Relaxed surfaces of NbMn2Pd9 (P4/mmm)

Miller indices refer to the conventional cell with roughly a = 3.9 Å, c = 11.8 Å. A slab's termination, or an adsorbate's site, needn't be the most stable one. Unless it was free, the lattice is the bulk crystal's, which may come from another functional.

A (113) slab (20 Mn, 10 Nb and 90 Pd atoms), relaxed in r2SCAN:
120
Lattice="5.57 0 0 0 28.6533 0 0 0 23.8703" pbc="T T F"
Pd 1.398 2.347 7.405
Pd 4.172 2.347 7.405
Pd 0 4.751 7.427
Pd 1.415 7.168 7.442
Pd 4.155 7.168 7.442
Pd 2.785 9.555 7.418
Pd 1.392 12.004 7.378
Pd 4.178 12.004 7.378
Pd 2.785 14.312 7.359
Pd 1.387 16.673 7.405
Pd 4.183 16.673 7.405
Pd 2.785 19.078 7.427
Pd 1.37 21.495 7.442
Pd 4.2 21.495 7.442
Pd 0 23.882 7.418
Pd 1.393 26.331 7.378
Pd 4.177 26.331 7.378
Pd 0 28.638 7.359
Mn 2.785 4.766 7.477
Mn 0 9.522 7.529
Mn 0 19.093 7.477
Mn 2.785 23.849 7.529
Nb 2.785 0.105 7.619
Nb 0 14.432 7.619
Pd 0 12.677 9.639
Nb 2.785 12.686 9.562
Nb 0 27.013 9.562
Pd 2.785 27.004 9.639
Pd 1.382 0.723 9.692
Pd 4.188 0.723 9.692
Pd 2.785 3.14 9.669
Mn 0 3.163 9.672
Pd 1.392 5.523 9.67
Pd 4.178 5.523 9.67
Pd 0 7.895 9.684
Mn 2.785 7.917 9.665
Pd 1.401 10.338 9.699
Pd 4.169 10.338 9.699
Pd 1.403 15.049 9.692
Pd 4.167 15.049 9.692
Pd 0 17.467 9.669
Mn 2.785 17.49 9.672
Pd 1.393 19.85 9.67
Pd 4.177 19.85 9.67
Mn 0 22.244 9.665
Pd 2.785 22.222 9.684
Pd 1.384 24.664 9.699
Pd 4.186 24.664 9.699
Mn 2.785 1.527 11.95
Pd 1.393 3.915 11.935
Pd 4.178 3.915 11.935
Mn 0 6.303 11.92
Pd 2.785 6.284 11.909
Nb 0 11.078 11.935
Pd 2.785 11.078 11.935
Pd 1.397 13.423 11.9
Pd 4.173 13.423 11.9
Mn 0 15.854 11.95
Pd 1.393 18.242 11.935
Pd 4.178 18.242 11.935
Pd 0 20.611 11.909
Mn 2.785 20.63 11.92
Pd 0 25.405 11.935
Nb 2.785 25.405 11.935
Pd 1.388 27.749 11.9
Pd 4.182 27.749 11.9
Pd 0 1.546 11.961
Pd 1.397 8.734 11.97
Pd 4.173 8.734 11.97
Pd 2.785 15.873 11.961
Pd 1.388 23.061 11.97
Pd 4.182 23.061 11.97
Pd 1.393 2.307 14.2
Pd 4.177 2.307 14.2
Pd 0 4.69 14.201
Mn 2.785 4.667 14.199
Pd 1.403 7.107 14.178
Pd 4.167 7.107 14.178
Pd 0 9.48 14.232
Pd 1.401 11.819 14.171
Pd 4.169 11.819 14.171
Mn 2.785 14.239 14.206
Pd 0 14.262 14.186
Pd 1.392 16.633 14.2
Pd 4.178 16.633 14.2
Mn 0 18.994 14.199
Pd 2.785 19.016 14.201
Pd 1.382 21.434 14.178
Pd 4.188 21.434 14.178
Pd 2.785 23.806 14.232
Pd 1.384 26.146 14.171
Pd 4.186 26.146 14.171
Mn 0 28.566 14.206
Pd 2.785 28.588 14.186
Nb 2.785 9.471 14.309
Nb 0 23.797 14.309
Nb 0 7.725 16.251
Mn 0 12.634 16.342
Nb 2.785 22.052 16.251
Mn 2.785 26.961 16.342
Pd 1.37 0.662 16.429
Pd 4.2 0.662 16.429
Mn 0 3.064 16.393
Pd 2.785 3.079 16.443
Pd 1.415 14.989 16.429
Pd 4.155 14.989 16.429
Pd 0 17.405 16.443
Mn 2.785 17.39 16.393
Pd 1.387 5.483 16.465
Pd 4.183 5.483 16.465
Pd 2.785 7.845 16.511
Pd 1.392 10.152 16.492
Pd 4.178 10.152 16.492
Pd 2.785 12.602 16.453
Pd 1.398 19.81 16.465
Pd 4.172 19.81 16.465
Pd 0 22.172 16.511
Pd 1.393 24.479 16.492
Pd 4.177 24.479 16.492
Pd 0 26.928 16.453

A (001) slab (4 Mn, 2 Nb and 18 Pd atoms, net moment 0.7 μB), relaxed in r2SCAN with the first 12 atoms held:
24
Lattice="3.9386 0 0 0 3.9386 0 0 0 36.0816" pbc="T T F"
Mn 0 0 13.174
Pd 1.969 1.969 13.198
Pd 1.969 0 15.114
Pd 0 1.969 15.114
Pd 1.969 1.969 17.03
Mn 0 0 17.053
Pd 1.969 0 19.028
Pd 0 1.969 19.028
Pd 0 0 20.933
Nb 1.969 1.969 20.933
Pd 1.969 0 22.838
Pd 0 1.969 22.838
Pd 1.969 0 7.433
Pd 0 1.969 7.433
Pd 0 0 9.279
Nb 1.969 1.969 9.297
Pd 1.969 0 11.201
Pd 0 1.969 11.201
Mn 0 0 24.821
Pd 1.969 1.969 24.821
Pd 1.969 0 26.76
Pd 0 1.969 26.76
Mn 0 0 28.6
Pd 1.969 1.969 28.699

A (100) slab (12 Mn, 6 Nb and 54 Pd atoms), relaxed in r2SCAN with the first 24 atoms held:
72
Lattice="3.9386 0 0 0 23.2763 0 0 0 24.6265" pbc="T T F"
Nb 1.969 0 11.329
Pd 0 1.905 11.329
Pd 1.969 3.903 11.329
Pd 0 5.819 11.329
Pd 1.969 7.735 11.329
Pd 0 9.733 11.329
Nb 1.969 11.638 11.329
Pd 0 13.543 11.329
Pd 1.969 15.541 11.329
Pd 0 17.457 11.329
Pd 1.969 19.373 11.329
Pd 0 21.372 11.329
Pd 0 0 13.298
Pd 1.969 1.905 13.298
Mn 0 3.879 13.298
Pd 1.969 5.819 13.298
Mn 0 7.759 13.298
Pd 1.969 9.733 13.298
Pd 0 11.638 13.298
Pd 1.969 13.543 13.298
Mn 0 15.518 13.298
Pd 1.969 17.457 13.298
Mn 0 19.397 13.298
Pd 1.969 21.372 13.298
Pd 0 1.806 7.334
Pd 0 9.833 7.334
Pd 0 13.444 7.334
Pd 0 21.471 7.334
Pd 1.969 3.85 7.429
Pd 1.969 7.789 7.429
Pd 1.969 15.488 7.429
Pd 1.969 19.427 7.429
Nb 1.969 0 7.536
Pd 0 5.819 7.461
Nb 1.969 11.638 7.536
Pd 0 17.457 7.461
Pd 0 0 9.34
Mn 0 3.891 9.322
Mn 0 7.747 9.322
Pd 0 11.638 9.34
Mn 0 15.53 9.322
Mn 0 19.385 9.322
Pd 1.969 1.898 9.357
Pd 1.969 5.819 9.351
Pd 1.969 9.74 9.357
Pd 1.969 13.536 9.357
Pd 1.969 17.457 9.351
Pd 1.969 21.379 9.357
Pd 0 1.905 15.26
Pd 1.969 3.891 15.27
Pd 0 5.819 15.257
Pd 1.969 7.747 15.27
Pd 0 9.733 15.26
Pd 0 13.543 15.26
Pd 1.969 15.529 15.27
Pd 0 17.457 15.257
Pd 1.969 19.385 15.27
Pd 0 21.372 15.26
Nb 1.969 0 15.389
Nb 1.969 11.638 15.389
Mn 0 3.907 17.108
Mn 0 7.731 17.108
Mn 0 15.545 17.108
Mn 0 19.369 17.108
Pd 0 0 17.229
Pd 1.969 1.965 17.21
Pd 1.969 5.819 17.237
Pd 1.969 9.673 17.21
Pd 0 11.638 17.229
Pd 1.969 13.603 17.21
Pd 1.969 17.457 17.237
Pd 1.969 21.311 17.21

A (112) slab (20 Mn, 10 Nb and 90 Pd atoms), relaxed in r2SCAN:
120
Lattice="5.57 0 0 0 25.8048 0 0 0 27.3406" pbc="T T F"
Pd 1.423 19.883 7.536
Pd 4.147 19.883 7.536
Pd 0 4.617 7.913
Pd 0 17.54 7.914
Mn 2.785 17.627 7.932
Mn 2.785 4.609 7.963
Pd 1.395 2.261 8.222
Pd 4.176 2.261 8.222
Pd 1.402 15.206 8.258
Pd 4.168 15.206 8.258
Pd 0 12.889 8.609
Pd 0 25.742 8.578
Nb 2.785 0.11 8.809
Nb 2.785 13.051 8.85
Pd 1.395 10.63 9.023
Pd 4.175 10.63 9.023
Pd 1.402 23.493 8.997
Pd 4.168 23.493 8.997
Pd 0 8.234 9.443
Pd 0 21.141 9.495
Mn 2.785 21.079 9.504
Mn 2.785 8.215 9.555
Pd 1.395 5.921 9.83
Pd 4.175 5.921 9.83
Pd 1.385 18.769 9.979
Pd 4.185 18.769 9.979
Mn 0 3.504 10.301
Pd 2.785 3.503 10.302
Pd 2.785 16.396 10.336
Mn 0 16.407 10.355
Pd 1.382 1.1 10.749
Pd 4.188 1.1 10.749
Pd 1.382 14.022 10.794
Pd 4.188 14.022 10.794
Nb 0 24.547 11.028
Nb 0 11.674 11.06
Pd 2.785 11.677 11.142
Pd 2.785 24.557 11.112
Pd 1.386 9.381 11.585
Pd 4.184 9.381 11.585
Pd 1.395 22.272 11.598
Pd 4.175 22.272 11.598
Mn 0 7.008 11.967
Pd 2.785 6.973 11.969
Mn 0 19.911 12.041
Pd 2.785 19.885 12.049
Pd 1.395 4.637 12.369
Pd 4.175 4.637 12.369
Pd 1.394 17.531 12.433
Pd 4.176 17.531 12.433
Pd 0 2.317 12.838
Mn 2.785 2.291 12.835
Pd 0 15.217 12.903
Mn 2.785 15.201 12.886
Pd 1.392 12.799 13.243
Pd 4.179 12.799 13.243
Pd 1.39 25.689 13.2
Pd 4.18 25.689 13.2
Pd 0 10.498 13.67
Nb 2.785 10.498 13.67
Pd 0 23.4 13.671
Nb 2.785 23.4 13.67
Pd 1.391 8.196 14.097
Pd 4.179 8.196 14.097
Pd 1.39 21.111 14.141
Pd 4.18 21.111 14.141
Pd 0 5.779 14.438
Mn 2.785 5.795 14.455
Pd 0 18.679 14.503
Mn 2.785 18.705 14.506
Pd 1.394 3.465 14.908
Pd 4.176 3.465 14.908
Pd 1.395 16.359 14.972
Pd 4.175 16.359 14.972
Mn 0 1.085 15.3
Pd 2.785 1.11 15.292
Mn 0 13.988 15.374
Pd 2.785 14.023 15.372
Pd 1.395 24.529 15.743
Pd 4.175 24.529 15.743
Pd 1.386 11.615 15.755
Pd 4.184 11.615 15.755
Pd 2.785 9.318 16.198
Pd 2.785 22.244 16.23
Nb 0 9.321 16.28
Nb 0 22.253 16.313
Pd 1.382 6.974 16.547
Pd 4.188 6.974 16.547
Pd 1.382 19.896 16.592
Pd 4.188 19.896 16.592
Mn 0 4.588 16.986
Pd 2.785 4.599 17.005
Mn 0 17.492 17.04
Pd 2.785 17.493 17.039
Pd 1.385 2.227 17.362
Pd 4.185 2.227 17.362
Pd 1.395 15.075 17.51
Pd 4.175 15.075 17.51
Mn 2.785 12.781 17.785
Pd 0 25.66 17.846
Mn 2.785 25.721 17.837
Pd 0 12.762 17.897
Pd 1.395 10.365 18.317
Pd 4.175 10.365 18.317
Pd 1.402 23.308 18.344
Pd 4.168 23.308 18.344
Nb 2.785 7.945 18.491
Nb 2.785 20.885 18.532
Pd 0 8.107 18.732
Pd 0 21.058 18.763
Pd 1.402 5.789 19.083
Pd 4.168 5.789 19.083
Pd 1.395 18.734 19.12
Pd 4.175 18.734 19.12
Mn 2.785 3.369 19.409
Pd 0 3.456 19.427
Pd 0 16.379 19.428
Mn 2.785 16.386 19.378
Pd 1.423 1.113 19.805
Pd 4.147 1.113 19.805

A (112) slab (20 Mn, 10 Nb and 90 Pd atoms), relaxed in r2SCAN with the first 48 atoms held:
120
Lattice="5.57 0 0 0 25.8048 0 0 0 26.9219" pbc="T T F"
Nb 0 11.7 11.158
Pd 2.785 11.7 11.158
Nb 0 24.602 11.158
Pd 2.785 24.602 11.158
Pd 1.393 9.381 11.592
Pd 4.178 9.381 11.592
Pd 1.393 22.283 11.592
Pd 4.178 22.283 11.592
Mn 0 6.998 11.996
Pd 2.785 6.977 11.985
Mn 0 19.901 11.996
Pd 2.785 19.88 11.985
Pd 1.393 4.648 12.414
Pd 4.178 4.648 12.414
Pd 1.393 17.55 12.414
Pd 4.178 17.55 12.414
Pd 0 2.318 12.843
Mn 2.785 2.297 12.833
Pd 0 15.221 12.843
Mn 2.785 15.199 12.833
Pd 1.393 12.817 13.237
Pd 4.178 12.817 13.237
Pd 1.393 25.719 13.237
Pd 4.178 25.719 13.237
Pd 0 10.498 13.67
Nb 2.785 10.498 13.67
Pd 0 23.4 13.67
Nb 2.785 23.4 13.67
Pd 1.393 8.179 14.104
Pd 4.178 8.179 14.104
Pd 1.393 21.081 14.104
Pd 4.178 21.081 14.104
Pd 0 5.775 14.498
Mn 2.785 5.796 14.508
Pd 0 18.677 14.498
Mn 2.785 18.699 14.508
Pd 1.393 3.445 14.926
Pd 4.178 3.445 14.926
Pd 1.393 16.348 14.926
Pd 4.178 16.348 14.926
Mn 0 1.095 15.345
Mn 0 13.997 15.345
Pd 2.785 1.116 15.355
Pd 2.785 14.018 15.355
Pd 1.393 11.615 15.749
Pd 4.178 11.615 15.749
Pd 1.393 24.517 15.749
Pd 4.178 24.517 15.749
Pd 1.423 6.983 7.509
Pd 4.147 6.983 7.509
Pd 1.423 19.885 7.509
Pd 4.147 19.885 7.509
Pd 0 4.632 7.872
Mn 2.785 4.72 7.898
Pd 0 17.534 7.872
Mn 2.785 17.622 7.898
Pd 1.403 2.3 8.237
Pd 4.167 2.3 8.237
Pd 1.403 15.202 8.237
Pd 4.167 15.202 8.237
Pd 0 12.889 8.623
Pd 0 25.791 8.623
Nb 2.785 0.124 8.832
Nb 2.785 13.026 8.832
Pd 1.396 10.644 9.057
Pd 4.174 10.644 9.057
Pd 1.396 23.546 9.057
Pd 4.174 23.546 9.057
Mn 2.785 8.201 9.478
Pd 0 8.259 9.465
Mn 2.785 21.103 9.478
Pd 0 21.161 9.465
Pd 1.382 5.867 9.937
Pd 4.188 5.867 9.937
Pd 1.382 18.769 9.937
Pd 4.188 18.769 9.937
Mn 0 3.517 10.325
Pd 2.785 3.503 10.313
Mn 0 16.419 10.325
Pd 2.785 16.405 10.313
Pd 1.385 1.124 10.766
Pd 4.185 1.124 10.766
Pd 1.385 14.027 10.766
Pd 4.185 14.027 10.766
Pd 2.785 9.317 16.2
Pd 2.785 22.22 16.2
Nb 0 9.322 16.289
Nb 0 22.224 16.289
Pd 1.382 6.982 16.575
Pd 4.188 6.982 16.575
Pd 1.382 19.884 16.575
Pd 4.188 19.884 16.575
Mn 0 4.574 17.011
Pd 2.785 4.576 17.006
Mn 0 17.476 17.011
Pd 2.785 17.478 17.006
Pd 1.394 2.175 17.483
Pd 4.176 2.175 17.483
Pd 1.394 15.078 17.483
Pd 4.176 15.078 17.483
Mn 2.785 12.792 17.775
Mn 2.785 25.694 17.775
Pd 0 12.773 17.879
Pd 0 25.675 17.879
Pd 1.396 10.387 18.315
Pd 4.174 10.387 18.315
Pd 1.396 23.289 18.315
Pd 4.174 23.289 18.315
Nb 2.785 7.963 18.513
Nb 2.785 20.865 18.513
Pd 0 8.138 18.745
Pd 0 21.04 18.745
Pd 1.394 5.813 19.096
Pd 4.176 5.813 19.096
Pd 1.394 18.715 19.096
Pd 4.176 18.715 19.096
Pd 0 3.463 19.41
Mn 2.785 3.472 19.355
Pd 0 16.365 19.41
Mn 2.785 16.374 19.355

A (103) slab (16 Mn, 8 Nb and 72 Pd atoms), relaxed in r2SCAN with the first 48 atoms held:
96
Lattice="3.9386 0 0 0 33.1699 0 0 0 24.5032" pbc="T T F"
Pd 1.969 1.337 10.154
Pd 1.969 4.142 10.196
Pd 1.969 6.889 10.179
Pd 1.969 9.637 10.162
Pd 1.969 12.442 10.204
Nb 1.969 15.182 10.179
Pd 1.969 17.922 10.154
Pd 1.969 20.727 10.196
Pd 1.969 23.474 10.179
Pd 1.969 26.222 10.162
Pd 1.969 29.027 10.204
Nb 1.969 31.767 10.179
Pd 0 16.519 11.536
Pd 0 33.103 11.536
Mn 0 2.722 11.561
Pd 0 5.486 11.561
Mn 0 8.251 11.561
Pd 0 11.039 11.586
Pd 0 13.779 11.561
Mn 0 19.307 11.561
Pd 0 22.071 11.561
Mn 0 24.835 11.561
Pd 0 27.624 11.586
Pd 0 30.364 11.561
Pd 1.969 4.083 12.943
Pd 1.969 6.831 12.926
Nb 1.969 12.376 12.943
Pd 1.969 15.116 12.918
Pd 1.969 20.668 12.943
Pd 1.969 23.416 12.926
Nb 1.969 28.961 12.943
Pd 1.969 31.7 12.918
Pd 1.969 1.336 12.959
Pd 1.969 9.636 12.967
Pd 1.969 17.921 12.959
Pd 1.969 26.221 12.967
Pd 0 2.68 14.325
Mn 0 5.445 14.324
Pd 0 8.233 14.349
Pd 0 10.973 14.325
Pd 0 13.712 14.3
Mn 0 16.501 14.325
Pd 0 19.265 14.325
Mn 0 22.029 14.324
Pd 0 24.818 14.349
Pd 0 27.558 14.325
Pd 0 30.297 14.3
Mn 0 33.086 14.325
Pd 1.969 4.073 7.418
Pd 1.969 20.658 7.418
Pd 1.969 6.837 7.5
Pd 1.969 9.698 7.489
Pd 1.969 12.405 7.49
Pd 1.969 15.286 7.474
Pd 1.969 23.422 7.5
Pd 1.969 26.283 7.489
Pd 1.969 28.99 7.49
Pd 1.969 31.871 7.474
Nb 1.969 1.48 7.672
Nb 1.969 18.065 7.672
Pd 0 0.039 8.618
Pd 0 16.624 8.618
Pd 0 2.765 8.727
Pd 0 19.35 8.727
Mn 0 5.549 8.786
Pd 0 8.276 8.789
Mn 0 11.05 8.76
Pd 0 13.883 8.813
Mn 0 22.134 8.786
Pd 0 24.861 8.789
Mn 0 27.635 8.76
Pd 0 30.468 8.813
Pd 1.969 4.029 15.741
Pd 1.969 6.816 15.732
Nb 1.969 9.506 15.729
Pd 1.969 12.302 15.735
Pd 1.969 20.613 15.741
Pd 1.969 23.401 15.732
Nb 1.969 26.09 15.729
Pd 1.969 28.887 15.735
Pd 1.969 1.277 15.762
Pd 1.969 15.097 15.808
Pd 1.969 17.862 15.762
Pd 1.969 31.682 15.808
Mn 0 2.665 16.93
Mn 0 13.735 16.912
Mn 0 19.249 16.93
Mn 0 30.32 16.912
Pd 0 5.393 16.976
Pd 0 8.206 17.049
Pd 0 10.875 17.042
Pd 0 16.496 16.999
Pd 0 21.978 16.976
Pd 0 24.791 17.049
Pd 0 27.46 17.042
Pd 0 33.081 16.999

A (201) slab (12 Mn, 6 Nb and 54 Pd atoms, net moment 0.4 μB), relaxed in r2SCAN with the first 26 atoms held:
72
Lattice="3.9386 0 0 0 23.6072 0 0 0 26.4302" pbc="T T F"
Pd 1.969 8.94 11.273
Pd 0 20.743 11.273
Pd 0 10.818 11.591
Nb 1.969 22.621 11.591
Pd 0 0.892 11.909
Pd 1.969 12.696 11.909
Pd 1.969 2.863 12.242
Mn 0 14.643 12.238
Pd 0 4.752 12.562
Pd 1.969 16.555 12.562
Pd 1.969 6.641 12.882
Mn 0 18.468 12.886
Pd 0 8.611 13.215
Pd 1.969 20.415 13.215
Nb 1.969 10.489 13.533
Pd 0 22.293 13.533
Pd 1.969 0.564 13.851
Pd 0 12.367 13.851
Mn 0 2.511 14.18
Pd 1.969 14.338 14.184
Pd 1.969 4.423 14.504
Pd 0 16.227 14.504
Mn 0 6.336 14.827
Pd 1.969 18.116 14.823
Pd 1.969 8.283 15.157
Pd 0 20.086 15.157
Pd 0 21.653 7.322
Pd 0 11.456 7.805
Nb 1.969 23.316 7.893
Pd 0 1.479 7.963
Pd 1.969 13.405 8.094
Pd 1.969 3.474 8.386
Mn 0 15.306 8.492
Pd 0 5.394 8.748
Pd 1.969 17.232 8.657
Mn 0 19.134 9.046
Pd 1.969 7.304 9.061
Pd 1.969 21.042 9.248
Pd 0 9.248 9.338
Nb 1.969 11.179 9.615
Pd 0 22.947 9.667
Pd 1.969 1.233 9.982
Pd 0 13.04 9.993
Mn 0 3.192 10.266
Pd 1.969 15.015 10.303
Pd 1.969 5.07 10.618
Pd 0 16.917 10.61
Mn 0 6.973 10.93
Pd 1.969 18.788 10.919
Pd 0 10.172 15.489
Nb 1.969 21.948 15.602
Pd 0 0.238 15.786
Pd 1.969 12.027 15.8
Pd 1.969 2.2 16.125
Mn 0 13.957 16.146
Pd 0 4.104 16.437
Pd 1.969 15.855 16.413
Pd 1.969 6.017 16.78
Mn 0 17.781 16.772
Pd 0 8.026 17.136
Pd 1.969 19.722 17.073
Nb 1.969 9.788 17.346
Pd 0 21.651 17.412
Pd 1.969 23.588 17.723
Pd 0 11.588 17.777
Mn 0 1.907 17.939
Pd 1.969 13.61 18.025
Pd 0 15.538 18.276
Pd 1.969 3.778 18.389
Pd 1.969 17.445 18.548
Mn 0 5.694 18.559
Pd 1.969 7.702 18.944

A (111) slab (16 Mn, 8 Nb and 72 Pd atoms), relaxed in r2SCAN:
96
Lattice="5.57 0 0 0 23.9335 0 0 0 24.7276" pbc="T T F"
Pd 1.378 1.468 7.454
Pd 4.192 1.468 7.454
Pd 2.785 7.481 7.478
Pd 1.407 13.434 7.454
Pd 4.163 13.434 7.454
Pd 0 19.447 7.478
Mn 0 7.492 7.611
Mn 2.785 19.459 7.611
Pd 1.41 5.305 8.306
Pd 4.16 5.305 8.306
Pd 0 11.273 8.262
Pd 1.375 17.272 8.306
Pd 4.195 17.272 8.306
Pd 2.785 23.24 8.262
Nb 2.785 11.466 8.485
Nb 0 23.433 8.485
Pd 0 3.121 9.132
Pd 2.785 15.087 9.132
Mn 2.785 3.117 9.232
Pd 1.416 9.163 9.153
Pd 4.154 9.163 9.153
Mn 0 15.084 9.232
Pd 1.369 21.13 9.153
Pd 4.201 21.13 9.153
Pd 0 6.865 10.137
Mn 2.785 6.871 10.081
Mn 0 18.838 10.081
Pd 2.785 18.831 10.137
Pd 1.406 0.902 10.152
Pd 4.164 0.902 10.152
Pd 1.379 12.869 10.152
Pd 4.191 12.869 10.152
Nb 0 10.624 10.919
Nb 2.785 22.59 10.919
Pd 1.383 4.642 10.997
Pd 4.187 4.642 10.997
Pd 2.785 10.664 10.998
Pd 1.402 16.608 10.997
Pd 4.168 16.608 10.997
Pd 0 22.631 10.998
Mn 0 2.488 11.921
Pd 1.398 8.513 11.912
Pd 4.172 8.513 11.912
Mn 2.785 14.454 11.921
Pd 1.387 20.48 11.912
Pd 4.183 20.48 11.912
Pd 2.785 2.506 11.972
Pd 0 14.472 11.972
Pd 1.398 0.213 12.815
Pd 4.172 0.213 12.815
Mn 0 6.238 12.807
Pd 2.785 6.22 12.755
Pd 1.387 12.18 12.815
Pd 4.183 12.18 12.815
Pd 0 18.187 12.755
Mn 2.785 18.205 12.807
Pd 1.383 4.084 13.731
Pd 4.187 4.084 13.731
Pd 0 10.029 13.73
Pd 1.402 16.051 13.731
Pd 4.168 16.051 13.731
Pd 2.785 21.995 13.73
Nb 2.785 10.069 13.809
Nb 0 22.036 13.809
Pd 0 1.861 14.59
Mn 2.785 1.855 14.646
Pd 1.406 7.824 14.575
Pd 4.164 7.824 14.575
Mn 0 13.822 14.646
Pd 2.785 13.828 14.59
Pd 1.379 19.79 14.575
Pd 4.191 19.79 14.575
Mn 2.785 5.609 15.496
Mn 0 17.575 15.496
Pd 0 5.605 15.595
Pd 1.369 11.529 15.575
Pd 4.201 11.529 15.575
Pd 2.785 17.572 15.595
Pd 1.416 23.496 15.575
Pd 4.154 23.496 15.575
Nb 0 9.227 16.242
Nb 2.785 21.193 16.242
Pd 1.41 3.421 16.422
Pd 4.16 3.421 16.422
Pd 1.375 15.388 16.422
Pd 4.195 15.388 16.422
Pd 2.785 9.42 16.466
Pd 0 21.386 16.466
Mn 0 1.234 17.116
Mn 2.785 13.2 17.116
Pd 2.785 1.245 17.249
Pd 0 13.212 17.249
Pd 1.378 7.258 17.273
Pd 4.192 7.258 17.273
Pd 1.407 19.225 17.273
Pd 4.163 19.225 17.273

A (201) slab (12 Mn, 6 Nb and 54 Pd atoms), relaxed in r2SCAN with the first 28 atoms held:
72
Lattice="3.9386 0 0 0 23.6072 0 0 0 26.1008" pbc="T T F"
Mn 0 6.993 10.944
Pd 1.969 18.773 10.94
Pd 1.969 8.94 11.273
Pd 0 20.743 11.273
Pd 0 10.818 11.591
Nb 1.969 22.621 11.591
Pd 0 0.892 11.909
Pd 1.969 12.696 11.909
Pd 1.969 2.863 12.242
Mn 0 14.643 12.238
Pd 0 4.752 12.562
Pd 1.969 16.555 12.562
Pd 1.969 6.641 12.882
Mn 0 18.468 12.886
Pd 0 8.611 13.215
Pd 1.969 20.415 13.215
Nb 1.969 10.489 13.533
Pd 0 22.293 13.533
Pd 1.969 0.564 13.851
Pd 0 12.367 13.851
Mn 0 2.511 14.18
Pd 1.969 14.338 14.184
Pd 1.969 4.423 14.504
Pd 0 16.227 14.504
Mn 0 6.336 14.827
Pd 1.969 18.116 14.823
Pd 1.969 8.283 15.157
Pd 0 20.086 15.157
Pd 0 21.645 7.325
Pd 1.969 9.572 7.517
Pd 0 11.473 7.75
Nb 1.969 23.31 7.896
Pd 0 1.476 7.967
Pd 1.969 13.401 8.071
Pd 1.969 3.479 8.392
Mn 0 15.304 8.486
Pd 1.969 17.229 8.667
Pd 0 5.401 8.758
Pd 1.969 7.282 9.016
Mn 0 19.125 9.058
Pd 1.969 21.033 9.253
Pd 0 9.221 9.355
Nb 1.969 11.155 9.545
Pd 0 22.943 9.667
Pd 1.969 1.231 9.982
Pd 0 13.032 9.987
Mn 0 3.194 10.267
Pd 1.969 14.994 10.291
Pd 1.969 5.074 10.625
Pd 0 16.903 10.614
Pd 0 10.157 15.495
Nb 1.969 21.947 15.603
Pd 0 0.235 15.785
Pd 1.969 12.022 15.8
Pd 1.969 2.195 16.109
Mn 0 13.96 16.149
Pd 0 4.119 16.412
Pd 1.969 15.852 16.413
Pd 1.969 6.079 16.846
Mn 0 17.782 16.771
Pd 1.969 19.723 17.073
Pd 0 8.041 17.206
Nb 1.969 9.826 17.288
Pd 0 21.652 17.413
Pd 1.969 23.595 17.724
Pd 0 11.589 17.777
Mn 0 1.914 17.928
Pd 1.969 13.615 18.029
Pd 0 15.54 18.277
Pd 1.969 3.774 18.357
Mn 0 5.639 18.514
Pd 1.969 17.443 18.546

A (223) slab (16 Mn, 8 Nb and 72 Pd atoms), relaxed in r2SCAN with the first 36 atoms held:
96
Lattice="5.57 0 0 2.785 24.7304 0 0 0 24.6295" pbc="T T F"
Pd 1.393 3.125 10.675
Pd 4.178 3.125 10.675
Pd 1.393 11.335 10.663
Pd 4.178 11.335 10.663
Pd 4.178 19.644 10.686
Pd 6.963 19.644 10.686
Mn 2.785 0.829 11.33
Pd 5.57 0.851 11.338
Nb 2.785 9.072 11.33
Pd 5.57 9.072 11.33
Mn 2.785 17.315 11.33
Pd 5.57 17.293 11.322
Pd 1.393 6.809 11.997
Pd 4.178 6.809 11.997
Pd 4.178 15.019 11.985
Pd 6.963 15.019 11.985
Pd 4.178 23.23 11.973
Pd 6.963 23.23 11.973
Mn 2.785 4.48 12.64
Pd 5.57 4.458 12.633
Pd 2.785 12.745 12.648
Mn 5.57 12.723 12.641
Pd 2.785 20.967 12.641
Nb 5.57 20.967 12.641
Pd 1.393 2.184 13.296
Pd 4.178 2.184 13.296
Pd 1.393 10.394 13.284
Pd 4.178 10.394 13.284
Pd 4.178 18.704 13.308
Pd 6.963 18.704 13.308
Pd 2.785 16.352 13.943
Pd 2.785 8.131 13.951
Nb 5.57 8.131 13.951
Mn 5.57 16.375 13.951
Mn 2.785 24.618 13.951
Pd 5.57 24.64 13.959
Pd 2.785 22.85 7.415
Pd 5.57 6.318 7.496
Pd 2.785 14.545 7.527
Mn 2.785 6.319 7.612
Mn 5.57 14.541 7.58
Nb 5.57 22.794 7.646
Pd 4.169 20.602 8.028
Pd 6.971 20.602 8.028
Pd 1.375 4.05 8.076
Pd 4.195 4.05 8.076
Pd 1.39 12.234 8.056
Pd 4.18 12.234 8.056
Pd 2.785 1.778 8.708
Pd 2.785 9.966 8.672
Pd 2.785 18.254 8.679
Mn 5.57 1.761 8.76
Nb 5.57 10.13 8.839
Mn 5.57 18.266 8.79
Pd 4.179 16.013 9.32
Pd 6.961 16.013 9.32
Pd 4.182 24.203 9.32
Pd 6.958 24.203 9.32
Pd 1.374 7.79 9.351
Pd 4.196 7.79 9.351
Nb 2.785 21.923 9.945
Pd 2.785 5.402 10.039
Mn 5.57 5.41 10.009
Mn 2.785 13.678 10.025
Pd 5.57 13.682 10.026
Pd 5.57 21.906 10.011
Pd 1.386 5.835 14.565
Pd 4.184 5.835 14.565
Pd 4.189 14.062 14.575
Pd 6.951 14.062 14.575
Pd 4.171 22.284 14.557
Pd 6.969 22.284 14.557
Mn 5.57 3.504 15.244
Pd 2.785 3.492 15.318
Pd 5.57 11.739 15.284
Mn 2.785 11.785 15.265
Nb 2.785 19.998 15.285
Pd 5.57 20.023 15.253
Pd 1.368 1.203 15.916
Pd 4.202 1.203 15.916
Pd 1.394 9.402 15.93
Pd 4.176 9.402 15.93
Pd 4.155 17.794 15.919
Pd 6.986 17.794 15.919
Nb 2.785 7.063 16.363
Mn 5.57 23.643 16.441
Mn 2.785 15.422 16.478
Pd 5.57 15.51 16.503
Pd 2.785 23.653 16.541
Pd 5.57 7.208 16.571
Pd 4.147 13.206 17.102
Pd 6.993 13.206 17.102
Pd 4.148 21.327 17.132
Pd 6.992 21.327 17.132
Pd 1.411 4.975 17.171
Pd 4.159 4.975 17.171
